Relaxed structures from a DFT study of an adlayer of dmpd on Ru(0001)

They can include metastable forms and reference structures, such as a clean host or a free molecule. Learned potentials proposed many of the starting structures, and made any amorphous part.

A slab (C49H77Ru100), relaxed in rev-vdW-DF2 with the first 50 atoms held:
226
Lattice="13.5531 0 0 -6.7765 11.7373 0 0 0 27.5" pbc="T T F"
Ru 0 1.565 6
Ru 2.711 1.565 6
Ru 5.421 1.565 6
Ru 8.132 1.565 6
Ru 10.842 1.565 6
Ru -1.355 3.912 6
Ru 1.355 3.912 6
Ru 4.066 3.912 6
Ru 6.777 3.912 6
Ru 9.487 3.912 6
Ru -2.711 6.26 6
Ru 0 6.26 6
Ru 2.711 6.26 6
Ru 5.421 6.26 6
Ru 8.132 6.26 6
Ru -4.066 8.607 6
Ru -1.355 8.607 6
Ru 1.355 8.607 6
Ru 4.066 8.607 6
Ru 6.776 8.607 6
Ru -5.421 10.955 6
Ru -2.711 10.955 6
Ru 0 10.955 6
Ru 2.711 10.955 6
Ru 5.421 10.955 6
Ru 1.355 0.782 8.138
Ru 4.066 0.782 8.138
Ru 6.777 0.782 8.138
Ru 9.487 0.782 8.138
Ru 12.198 0.782 8.138
Ru 0 3.13 8.138
Ru 2.711 3.13 8.138
Ru 5.421 3.13 8.138
Ru 8.132 3.13 8.138
Ru 10.843 3.13 8.138
Ru -1.355 5.477 8.138
Ru 1.355 5.477 8.138
Ru 4.066 5.477 8.138
Ru 6.777 5.477 8.138
Ru 9.487 5.477 8.138
Ru -2.711 7.825 8.138
Ru 0 7.825 8.138
Ru 2.711 7.825 8.138
Ru 5.421 7.825 8.138
Ru 8.132 7.825 8.138
Ru -4.066 10.172 8.138
Ru -1.355 10.172 8.138
Ru 1.355 10.172 8.138
Ru 4.066 10.172 8.138
Ru 6.777 10.172 8.138
Ru 10.862 1.546 10.259
Ru 0 1.55 10.261
Ru 2.72 1.578 10.278
Ru 5.429 1.578 10.269
Ru 8.14 1.569 10.285
Ru -1.347 3.916 10.253
Ru 1.36 3.92 10.253
Ru 4.068 3.909 10.257
Ru 6.778 3.878 10.27
Ru 9.481 3.906 10.259
Ru 2.691 6.243 10.286
Ru -2.704 6.27 10.265
Ru 0.018 6.266 10.277
Ru 5.411 6.267 10.279
Ru 8.131 6.264 10.261
Ru -4.062 8.62 10.297
Ru -1.364 8.616 10.269
Ru 1.355 8.609 10.26
Ru 4.063 8.598 10.255
Ru 6.764 8.603 10.274
Ru -5.4 10.944 10.255
Ru -2.72 10.943 10.276
Ru 5.415 10.941 10.258
Ru -0.004 10.952 10.281
Ru 2.722 10.955 10.257
Ru 1.367 0.77 12.329
Ru 4.065 0.811 12.315
Ru 6.77 0.787 12.33
Ru 9.518 0.778 12.315
Ru 0.015 3.127 12.309
Ru 2.72 3.119 12.316
Ru 10.849 3.111 12.292
Ru -1.351 5.498 12.32
Ru 4.056 5.485 12.341
Ru 6.774 5.468 12.296
Ru 9.493 5.502 12.309
Ru 0.032 7.844 12.322
Ru 2.763 7.815 12.325
Ru 8.098 7.814 12.331
Ru 6.767 10.198 12.303
Ru 12.181 0.791 12.355
Ru -2.744 7.795 12.376
Ru 5.488 7.787 12.395
Ru 4.038 10.094 12.36
Ru -4.119 10.223 12.426
Ru 1.377 10.191 12.384
Ru 5.363 3.122 12.532
Ru 8.179 3.1 12.471
Ru 1.295 5.457 12.502
Ru -1.401 10.207 12.464
H -1.938 8.111 13.957
H 1.014 0.413 14.099
C 9.279 4.215 14.118
C -5.346 11.035 14.11
C -0.962 11.541 14.132
H 6.786 0.45 14.18
H 0.121 3.261 14.217
C 6.831 4.045 14.244
C 0.88 4.135 14.205
C 4.377 4.259 14.205
H 6.841 5.195 14.186
H 9.169 5.362 14.178
C 2.923 9.115 14.172
C 0.432 9.436 14.222
H 7.222 10.45 14.204
H 10.387 0.839 14.279
C 11.423 1.306 14.303
H 11.261 2.412 14.299
H 4.474 5.409 14.26
H 2.712 7.982 14.262
H 7.667 8.085 14.288
H 0.318 8.306 14.298
C 6.556 7.837 14.355
C -1.197 5.458 14.464
H 6.06 8.821 14.47
H 5.011 0.345 14.648
C 8.123 3.507 14.621
H 10.203 3.929 14.626
C 0.285 5.39 14.612
C -2.673 7.475 14.621
C 1.751 9.911 14.558
C -0.79 10.175 14.59
C 5.546 3.542 14.679
H 3.468 3.945 14.723
H -1.577 4.443 14.687
H 1.735 3.779 14.791
H 3.801 9.279 14.808
H 2.984 1.125 14.95
C -2.082 6.4 15.214
H -3.367 8.094 15.196
H 4.877 10.657 15.231
H 8.429 6.422 15.464
C -4.775 11.037 15.495
C 12.002 0.985 15.636
H 2.079 6.153 15.582
C 6.381 7.059 15.615
H 2.706 11.598 15.577
H 7.771 1.652 15.719
C 0.986 6.149 15.713
H 4.392 7.662 15.723
C 1.909 10.861 15.716
H 9.425 2.272 15.804
C 8.367 2.564 15.77
H 0.641 7.188 15.814
C 2.7 0.577 15.865
H 5.847 1.705 15.867
C 5.349 2.679 15.899
C -1.45 9.816 15.902
H -2.535 9.976 15.894
H 0.979 11.391 15.946
H 7.835 9.245 16.003
C 5.295 11.279 16.03
H 4.28 2.509 16.058
H -1.41 3.018 16.133
C 7.625 6.445 16.209
H -1.253 8.78 16.203
H 6.329 10.95 16.194
C 5.182 7.131 16.264
H 2.017 1.229 16.443
C -5.085 10.05 16.387
H 3.596 0.417 16.474
C 12.313 1.997 16.499
H 7.472 5.426 16.586
C -2.433 6.033 16.63
H 2.176 10.265 16.61
H 8.135 3.065 16.729
H 10.64 5.038 16.684
H 0.769 5.647 16.676
H -1.013 10.466 16.686
H 5.727 3.209 16.79
H 8.002 7.051 17.048
H 4.757 11.092 16.976
H -3.106 6.77 17.091
H -1.523 5.964 17.251
H 3.025 7.98 17.491
C 4.791 6.786 17.623
H 3.126 3.842 17.726
C -4.862 9.955 17.827
C -0.851 1.94 17.905
H 5.816 4.923 18.043
H -6.742 11.721 18.035
C 3.647 7.327 18.109
H 7.053 8.604 18.074
H -2.829 10.687 18.113
H -0.643 4.06 18.278
C -0.259 0.901 18.534
C 5.622 5.898 18.515
C 7.878 9.141 18.544
H 2.675 0.105 18.558
H 11.29 3.422 18.61
H 1.767 5.413 18.585
C -3.829 10.775 18.56
H 3.625 2.332 18.705
C -1.186 3.19 18.68
C 3.065 3.266 18.653
H 6.599 6.344 18.75
H 0.417 7.216 18.951
H 3.317 7.147 19.131
H 5.093 5.709 19.459
H -0.03 0.967 19.6
C 1.626 4.952 19.568
H 7.974 9.057 19.628
H -3.765 10.448 19.607
H -0.921 3.092 19.74
C 2.323 3.723 19.716
C 0.209 6.855 19.961
C 0.774 5.693 20.43
H -0.454 7.457 20.581
H 2.89 1.98 20.845
C 2.289 2.89 20.976
H 1.266 2.583 21.234
H 2.691 3.439 21.839
C 0.448 5.26 21.842
H -0.064 4.287 21.861
H -0.21 5.995 22.322
H 1.354 5.163 22.457
